Relaxed structures: amorphous Zr50Bi40Ti10 oxide

A learned potential made each cell by melting and quenching, and DFT then relaxed it at 0 K.

A cell of the glass, with its volume free (Bi14O65Ti4Zr18), relaxed in r2SCAN+rVV10:
101
Lattice="11.2782 0 0 0 11.2782 0 0 0 11.2782" pbc="T T T"
O 1.852 10.393 0.005
O 3.285 4.882 0.193
O 7.588 5.801 0.246
O 0.584 5.162 0.49
O 4.962 1.112 0.59
Zr 0.777 0.781 0.698
O 1.893 2.574 0.775
O 1.446 7.784 0.957
Bi 4.934 5.722 1.213
Bi 3.235 8.97 1.245
O 7.684 2.369 1.346
O 10.652 2.043 1.729
Bi 9.172 0.463 1.807
O 4.788 3.535 1.797
Bi 10.446 6.987 1.865
O 9.665 4.885 1.969
Zr 0.331 3.896 2.125
Zr 5.923 1.901 2.265
O 10.935 10.652 2.293
O 1.919 0.436 2.499
O 3.591 6.87 2.468
O 0.713 5.805 3.037
O 6.55 11.253 2.967
O 8.555 7.141 3.342
O 2.502 9.077 3.348
O 1.806 3.427 3.413
Bi 6.884 8.472 3.388
O 4.49 1.754 3.759
O 0.128 8.243 3.777
Zr 0.884 10.214 3.799
Zr 2.526 1.655 3.95
Bi 8.465 4.856 3.854
Zr 2.039 7.108 3.877
O 6.885 2.521 4.055
O 9.097 0.803 4.227
O 10.29 3.681 4.233
Zr 7.2 0.414 4.833
O 3.148 5.587 4.937
O 5.51 7.786 4.856
O 7.545 9.633 4.985
O 0.658 1.603 5.09
O 2.385 11.14 5.094
Zr 5.291 3.095 5.258
O 5.815 5.067 5.344
Zr 10.002 2.083 5.431
Bi 1.473 4.278 5.699
O 9.112 5.809 5.74
Ti 4.633 6.406 5.728
O 0.862 6.609 5.73
O 0.083 10.091 5.721
O 3.319 2.761 5.821
Bi 10.421 7.94 5.772
O 2.966 8.09 5.844
Bi 4.194 9.842 5.849
O 5.788 1.264 6.129
O 8.367 2.989 6.41
Zr 1.085 0.317 6.772
O 7.859 0.107 6.957
O 10.494 1.178 7.242
O 5.454 3.308 7.407
Zr 8.923 4.839 7.46
O 4.353 6.6 7.522
Bi 7.715 9.283 7.452
O 3.189 11.249 7.466
O 2.092 5.048 7.599
Zr 1.973 7.061 7.569
O 5.494 9.272 7.582
O 1.721 2.233 7.713
Zr 7.149 1.92 7.802
O 0.075 7.913 7.796
Zr 3.784 1.997 7.908
O 10.653 4.084 7.886
O 8.641 6.474 8.635
O 2.921 8.642 8.637
O 7.46 3.961 8.68
O 0.764 10.77 8.685
O 9.383 9.919 8.84
O 5.574 1.064 8.863
Ti 5.598 4.418 9.09
Zr 10.073 0.614 9.201
Bi 1.036 3.68 9.195
Zr 4.854 7.959 9.188
O 3.846 3.595 9.287
Zr 2.723 10.572 9.446
O 8.26 1.479 9.468
O 5.883 6.148 9.531
O 1.465 6.584 9.597
O 6.856 8.556 9.725
Bi 10.971 8.786 9.778
O 3.111 1.263 9.855
O 0.056 1.89 10.145
Ti 7.897 7.041 10.192
O 4.535 9.896 10.273
Bi 6.171 11.206 10.53
O 5.967 3.617 10.691
O 3.894 7.35 11.028
O 9.387 7.765 10.968
Bi 8.204 3.761 11.087
Ti 1.981 6.281 11.241
O 10.266 11.131 11.159
Zr 3.745 2.794 11.266

A cell of the glass, with its volume free (Bi14O63Ti3Zr18), relaxed in r2SCAN+rVV10:
98
Lattice="11.1582 0 0 0 11.1582 0 0 0 11.1582" pbc="T T T"
O 3.18 2.201 0.124
Zr 10.498 8.593 0.185
O 5.083 3.659 0.426
O 4.069 11.054 0.478
Bi 10.552 4.192 0.567
O 6.62 1.587 0.949
Zr 5.373 5.692 0.898
Bi 8.904 1.075 0.962
Ti 2.848 9.616 1.012
O 7.484 4.955 1.206
O 10.332 6.796 1.219
O 6.323 7.41 1.298
O 1.144 8.684 1.404
O 10.141 10.131 1.393
Zr 4.673 1.706 1.53
O 9.196 3.073 1.843
Zr 8.346 6.769 1.766
O 0.665 4.217 2.208
O 3.595 5.484 2.166
O 3.873 8.991 2.356
O 2.089 10.929 2.473
Bi 6.211 9.17 2.712
Zr 0.343 9.967 2.93
O 3.298 2.543 2.96
Zr 7.62 3.784 3.003
Bi 1.47 6.001 2.98
O 4.949 0.24 3.082
O 5.959 5.349 3.109
O 5.735 2.793 3.198
O 8.132 8.15 3.226
O 8.689 5.497 3.519
O 7.959 1.679 3.636
Zr 4.258 4.241 3.743
O 10.471 0.375 3.868
Bi 1.351 2.251 3.873
Zr 3.418 10.254 4.04
O 10.598 8.651 4.198
O 1.896 8.942 4.32
O 2.249 4.522 4.354
O 5.48 8.049 4.406
O 7.285 10.394 4.536
Zr 6.117 1.112 4.557
O 2.322 0.538 4.936
Ti 9.198 1.204 4.918
Zr 6.441 6.256 4.943
O 0.21 6.015 5.049
O 7.234 4.113 5.115
Zr 8.79 8.995 5.081
O 9.958 2.818 5.192
O 4.721 5.331 5.476
O 4.731 10.89 5.621
O 4.919 2.488 5.741
Bi 9.539 4.964 5.729
Zr 0.852 8.009 5.756
O 7.805 7.468 5.903
O 1.696 2.725 6.061
O 7.421 1.54 6.186
O 2.393 6.711 6.223
O 9.23 10.792 6.304
Zr 1.631 4.758 6.4
O 10.169 8.302 6.686
Bi 3.264 1.332 6.768
Bi 5.848 9.399 6.81
Zr 6.423 3.44 6.927
O 6.645 5.498 7.219
O 1.282 9.55 7.183
O 11.062 4.64 7.361
O 3.946 8.708 7.523
Bi 4.048 6.44 7.678
O 2.983 4.457 7.911
Zr 8.284 0.851 8.037
Zr 10.515 9.852 7.95
O 8.006 2.984 8.143
O 10.438 0.769 8.221
O 6.526 10.924 8.241
O 2.185 7.075 8.745
O 5.269 3.09 8.81
Bi 7.745 6.509 8.779
O 6.433 8.138 8.821
O 3.627 10.9 8.827
Bi 0.166 2.659 8.904
Zr 2.447 9.184 8.898
O 2.242 2.011 8.97
O 8.825 9.849 9.011
O 0.222 8.738 9.528
Zr 3.467 3.686 9.901
O 8.115 1.031 10.059
O 6.47 5.532 10.099
Bi 7.034 9.742 10.138
Ti 2.918 0.631 10.234
O 1.47 4.344 10.325
Bi 6.916 3.237 10.354
O 3.89 5.687 10.471
O 1.669 10.59 10.551
Bi 1.97 6.488 10.737
O 3.231 8.465 10.758
O 10.68 2.151 10.999
O 8.519 8.115 11.145

A cell of the glass, with its volume free (Bi14O63Ti4Zr17), relaxed in r2SCAN+rVV10:
98
Lattice="11.2719 0 0 0 11.2719 0 0 0 11.2719" pbc="T T T"
O 10.431 1.33 0.057
O 2.213 1.764 0.188
O 4.739 7.417 0.231
Bi 8.823 9.137 0.38
Ti 1.269 9.308 0.415
O 5.374 10.495 0.531
O 2.824 5.142 0.662
O 10.86 8.324 0.705
O 7.568 1.734 0.766
Ti 4.247 9.023 0.986
O 4.591 1.867 1.172
O 8.295 4.432 1.398
O 0.527 3.415 1.479
Bi 6.316 6.226 1.465
Zr 0.481 1.214 1.583
O 2.502 8.187 1.55
Zr 3.14 3.306 1.7
O 0.993 10.523 1.786
Zr 10.387 4.998 1.88
O 7.221 8.126 1.945
O 5.133 4.158 1.984
Zr 6.326 2.55 2.103
O 0.698 6.142 2.51
Zr 2.686 6.294 2.504
Bi 6.673 10.464 2.726
O 2.146 1.868 2.828
O 4.604 9.56 2.777
O 4.771 6.78 2.97
O 9.551 6.658 3.076
Bi 11.104 8.259 3.057
O 5.71 1.08 3.434
O 10.801 1.089 3.409
O 9.97 3.75 3.444
O 2.873 4.422 3.352
O 9.242 9.41 3.426
O 7.134 5.87 3.947
O 6.782 3.271 3.988
Bi 3.238 0.251 4.106
Zr 8.033 7.814 4.077
O 6.495 9.091 4.411
Bi 0.641 2.829 4.5
Zr 8.484 4.392 4.547
O 2.773 7.024 4.476
Bi 5.108 5.009 4.645
Zr 4.498 8.363 4.602
O 7.917 0.466 4.818
O 2.731 9.48 4.831
Bi 9.936 11.208 5.067
O 11.204 8.485 5.396
O 1.801 1.126 5.48
Zr 6.502 1.76 5.497
Ti 1.682 8.033 5.685
O 4.607 0.723 5.757
O 5.219 6.82 5.829
O 9.733 5.101 5.914
O 8.545 7.665 5.98
O 10.613 1.828 6.097
O 8.107 3.053 6.069
O 0.943 6.339 6.31
O 5.409 3.55 6.502
O 4.863 9.284 6.487
O 0.907 3.543 6.792
Zr 10.263 6.923 6.766
Bi 2.394 4.962 7.175
O 2.268 8.451 7.287
O 6.335 1.149 7.516
Zr 1.456 1.487 7.481
Bi 9.781 3.344 7.455
Zr 4.656 11.025 7.551
Bi 6.008 7.938 7.711
O 0.076 11.111 7.958
O 3.028 2.696 8.088
O 2.685 11.1 8.16
O 10.881 8.275 8.296
Zr 5.08 3.119 8.462
O 10.047 5.811 8.459
Zr 1.231 9.513 8.615
O 6.02 9.973 8.694
O 9.014 1.482 8.828
O 4.26 7.474 8.764
O 0.234 2.166 9.042
O 1.67 5.529 9.113
O 4.729 1.15 9.423
O 4.354 4.777 9.387
Bi 7.144 0.476 9.523
Ti 10.424 0.481 9.589
O 6.752 3.132 9.651
Zr 10.743 6.946 9.929
O 9.102 10.44 9.892
Zr 3.386 6.391 10.086
O 1.508 7.947 10.177
O 0.564 10.455 10.397
Bi 1.068 3.68 10.461
O 8.845 7.458 10.467
Bi 8.56 3.197 10.841
Zr 3.88 0.583 11.079
O 10.77 5.216 11.115
O 3.043 9.981 11.132

A cell of the glass, with its volume free (Bi14O63Ti3Zr18), relaxed in r2SCAN+rVV10:
98
Lattice="11.1671 0 0 0 11.1671 0 0 0 11.1671" pbc="T T T"
O 6.97 6.78 0.026
O 9.228 9.72 0.039
O 9.419 1.574 0.258
Ti 1.991 9.995 0.271
O 0.579 8.923 0.569
O 4.397 5.81 0.658
Bi 4.755 0.706 0.926
O 6.928 0.788 0.918
O 6.882 4.189 0.892
O 1.439 2.915 1.144
O 4.542 2.782 1.216
O 9.389 4.684 1.427
O 8.221 8.036 1.64
Ti 10.056 8.504 1.656
Bi 8.286 2.447 1.836
Zr 7.701 5.919 1.752
O 2.531 10.724 1.859
Bi 5.212 7.73 1.96
Bi 0.586 1.175 2.369
O 3.205 8.143 2.444
Bi 2.793 3.771 2.543
O 10.865 7.072 2.552
O 4.99 0.02 2.949
O 6.073 6.112 3
O 9.872 9.722 2.982
O 10.318 2.726 3.058
Zr 10.342 4.874 3.176
Bi 7.314 10.241 3.527
O 2.189 2.054 3.647
O 1.132 4.845 3.552
O 8.702 6.073 3.554
O 8.405 0.966 3.689
Bi 1.641 7.209 3.741
Zr 3.371 9.948 3.689
O 1.206 9.387 3.992
O 5.304 8.8 4.051
O 0.165 0.673 4.485
Zr 10.604 9.926 4.948
O 9.428 4.066 4.991
Bi 5.082 1.579 5.148
Zr 9.654 1.977 5.079
Bi 7.385 5.38 5.165
O 3.458 0.15 5.253
O 3.14 8.561 5.291
O 6.342 10.969 5.315
O 8.418 9.411 5.406
Zr 1.736 1.35 5.961
O 1.542 6.632 6.078
Zr 5.072 8.528 6.095
O 0.149 2.563 6.243
O 9.705 0.221 6.345
O 7.935 2.048 6.287
O 10.711 8.397 6.338
O 3.39 2.558 6.433
O 6.81 7.27 6.375
O 8.985 6.102 6.487
O 1.041 10.501 6.557
O 4.509 6.574 6.72
Bi 10.599 4.737 6.883
Zr 7.679 11.147 6.947
O 6.259 4.4 6.98
Zr 8.748 8.093 6.997
Zr 1.817 8.495 6.992
O 5.662 1.398 7.246
Bi 2.89 5.356 7.26
O 6.302 9.597 7.533
O 3.701 9.209 7.595
O 1.859 1.327 8.104
Zr 7.141 2.92 8.067
O 9.135 3.765 8.198
Zr 6.124 6.144 8.214
O 8.981 9.74 8.231
Bi 10.95 10.926 8.318
Zr 3.918 1.833 8.435
O 2.248 7.001 8.562
O 7.884 0.976 8.795
O 10.768 5.981 8.82
O 0.789 9.086 8.841
O 8.019 7.162 8.886
Zr 4.999 9.616 9.139
O 4.383 5.25 9.169
O 5.194 7.608 9.295
O 6.925 4.665 9.423
O 4.168 0.205 9.54
O 5.616 2.559 9.521
O 3.096 3.084 9.869
Bi 9.033 5.189 9.948
Zr 0.421 7.409 10.013
Bi 1.138 2.448 10.172
Zr 3.512 6.81 10.319
O 6.76 9.645 10.397
Zr 8.185 0.132 10.626
O 1.329 0.368 10.712
Ti 8.012 8.194 10.668
O 3.385 8.939 10.679
Zr 5.268 4.08 10.865
O 9.771 7.269 10.945
O 1.695 6.392 11.072

A cell of the glass, with its volume free (Bi14O63Ti4Zr17), relaxed in r2SCAN+rVV10:
98
Lattice="11.0096 0 0 0 11.0096 0 0 0 11.0096" pbc="T T T"
O 0.834 0.658 0.082
O 3.492 5.265 0.1
O 2.292 2.82 0.218
O 2.699 9.67 0.349
O 7.595 2.796 0.567
O 6.531 5.431 0.584
O 0.433 4.785 0.686
O 4.921 7.483 0.951
O 6.459 0.638 1.38
O 7.606 8.163 1.372
Zr 0.827 9.922 1.367
O 10.382 2.469 1.489
Bi 4.69 9.625 1.462
O 3.879 1.066 1.641
Zr 5.537 2.545 1.57
Bi 8.663 1.124 1.802
Zr 1.333 6.329 1.777
O 10.341 6.924 1.994
Ti 6.211 6.624 2.109
Bi 9.652 4.615 2.192
O 10.019 10.012 2.352
O 1.629 8.35 2.507
Bi 2.216 2.251 2.582
O 4.06 3.431 2.709
O 1.486 0.125 2.948
O 7.852 6.025 2.931
Bi 8.913 8.092 3.075
O 6.847 3.018 3.167
O 2.743 6.155 3.185
O 0.44 4.909 3.35
O 5.432 5.485 3.296
O 5.856 8.152 3.387
O 9.204 4.284 4.411
Zr 7.058 4.611 4.404
Zr 3.691 4.679 4.368
Zr 2.409 7.937 4.37
Bi 0 0.132 4.564
O 2.596 2.89 4.802
O 3.838 9.388 5.036
Bi 5.551 0.329 5.062
Ti 5.587 7.894 5.149
Ti 10.733 5.176 5.165
O 3.986 6.778 5.204
O 0.858 6.857 5.174
O 1.143 9.474 5.211
O 7.016 6.711 5.288
O 5.267 4.138 5.541
O 9.642 9.548 5.465
O 6.458 9.512 5.832
O 7.398 1.043 6.083
O 9.69 6.391 6.135
O 1.415 0.937 6.187
O 0.117 3.895 6.387
O 2.708 4.851 6.356
O 7.551 4.251 6.51
Zr 10.901 8.134 6.605
Zr 2.588 10.33 6.646
O 4.331 0.494 6.71
Zr 1.908 2.938 6.801
Zr 8.215 10.134 6.853
Bi 8.918 2.553 6.974
O 2.375 8.18 6.988
O 5.408 7.284 7.166
Bi 7.739 6.434 7.313
Zr 3.516 6.495 7.265
Bi 5.552 3.465 7.674
O 9.017 8.425 7.712
O 9.374 0.462 7.794
O 0.531 9.726 7.907
O 3.257 2.671 8.288
O 0.511 7.07 8.362
Bi 5.209 9.205 8.542
O 4.17 5.06 8.628
O 2.84 10.212 8.693
O 7.208 10.182 8.657
O 0.472 1.803 8.832
O 7.719 2.727 8.764
O 6.536 5.066 8.993
O 3.639 7.537 9.248
Zr 10.678 0.022 9.281
O 1.427 4.328 9.275
Zr 1.751 8.498 9.363
O 6.455 7.749 9.631
O 9.844 3.942 9.794
Zr 0.051 5.739 9.825
Bi 6.934 0.938 10.021
Ti 3.191 3.892 9.973
O 9.004 6.271 10.135
Zr 7.891 4.341 10.277
Zr 5.093 6.221 10.25
Bi 3.184 0.701 10.406
Bi 8.386 8.356 10.354
O 0.089 9.319 10.47
O 5.152 10.294 10.491
O 4.933 2.904 10.592
O 8.984 0.43 10.709
Zr 0.346 2.779 10.667
O 1.307 7.057 10.849

A cell of the glass, with its volume free (Bi14O63Ti3Zr18), relaxed in r2SCAN+rVV10:
98
Lattice="11.1645 0 0 0 11.1645 0 0 0 11.1645" pbc="T T T"
Ti 0.903 2.994 0.15
O 1.167 6.603 0.238
O 6.345 7.936 0.229
O 1.957 1.48 0.297
O 2.344 9.725 0.597
O 9.195 7.27 0.702
O 7.134 10.561 0.657
Zr 7.237 3.603 0.935
Bi 4.051 2.065 1.02
O 6.628 5.525 0.99
Bi 10.984 8.308 1.087
O 10.115 10.42 1.541
Zr 2.275 5.532 1.58
Zr 5.206 6.977 1.657
O 0.863 3.855 1.799
O 4.266 5.009 1.834
O 4.58 0.18 2.26
Bi 9.965 5.097 2.401
O 3.154 7.408 2.406
O 5.991 2.817 2.476
O 5.18 8.932 2.487
Zr 3.138 9.536 2.452
O 8.206 0.807 2.633
O 8.38 3.515 2.633
Zr 6.586 10.463 2.577
O 0.529 6.49 2.721
O 3.441 2.518 3.243
O 1.251 9.088 3.433
O 6.093 6.559 3.499
O 8.077 9.308 3.505
Zr 9.743 10.918 3.478
O 0.383 0.649 3.792
Bi 4.731 4.291 3.751
O 2.413 4.977 3.851
O 9.062 6.335 3.996
Zr 7.581 2.248 4.058
O 2.919 10.78 4.105
Bi 1.358 2.989 4.247
O 6.357 0.355 4.313
O 10.541 4.148 4.287
Zr 4.403 0.974 4.433
Bi 1.505 6.981 4.521
Zr 7.49 7.573 4.458
Ti 1.183 10.359 4.888
O 8.99 1.095 5.14
O 5.789 2.589 5.163
O 10.525 9.968 5.235
O 8.019 3.673 5.647
O 3.228 2.186 5.65
Zr 9.451 5.167 5.739
O 6.467 8.588 5.918
O 2.009 9.097 6.112
O 0.156 6.061 6.168
O 4.513 10.872 6.228
O 8.152 6.714 6.346
O 5.815 5.446 6.496
O 1.034 0.543 6.553
Zr 10.132 0.521 6.711
Bi 3.618 5.402 6.763
O 1.468 3.61 6.869
Bi 6.71 10.689 6.936
Zr 6.369 3.474 6.958
Zr 3.661 9.359 7.188
O 4.207 7.384 7.35
Bi 2.531 1.888 7.532
Zr 6.465 7.194 7.584
O 9.078 10.288 7.614
O 5.711 1.632 7.74
O 9.752 4.556 7.791
O 4.44 3.887 8.08
Zr 0.53 5.031 8.05
Bi 10.018 8.325 8.096
O 10.006 1.651 8.326
O 5.704 9.192 8.254
O 7.49 3.185 8.579
O 2.651 5.568 8.769
O 0.332 6.837 8.86
O 8.141 7.634 8.929
O 2.948 10.138 8.863
O 7.056 0.02 9.296
O 6.024 6.016 9.272
Ti 6.288 1.737 9.499
Zr 9.401 3.201 9.482
O 0.313 3.872 9.72
Bi 2.204 7.472 9.806
Zr 4.393 4.863 10.009
O 10.944 9.193 10.034
Bi 1.402 10.857 10.213
O 4.826 0.924 10.36
Bi 5.542 9.923 10.387
O 5.596 3.35 10.693
Zr 7.728 6.59 10.712
O 7.865 2.044 10.811
O 8.62 4.639 10.821
Bi 9.009 0.133 10.952
O 10.442 2.104 11.138
O 2.708 4.035 11.123
O 3.856 6.549 11.089
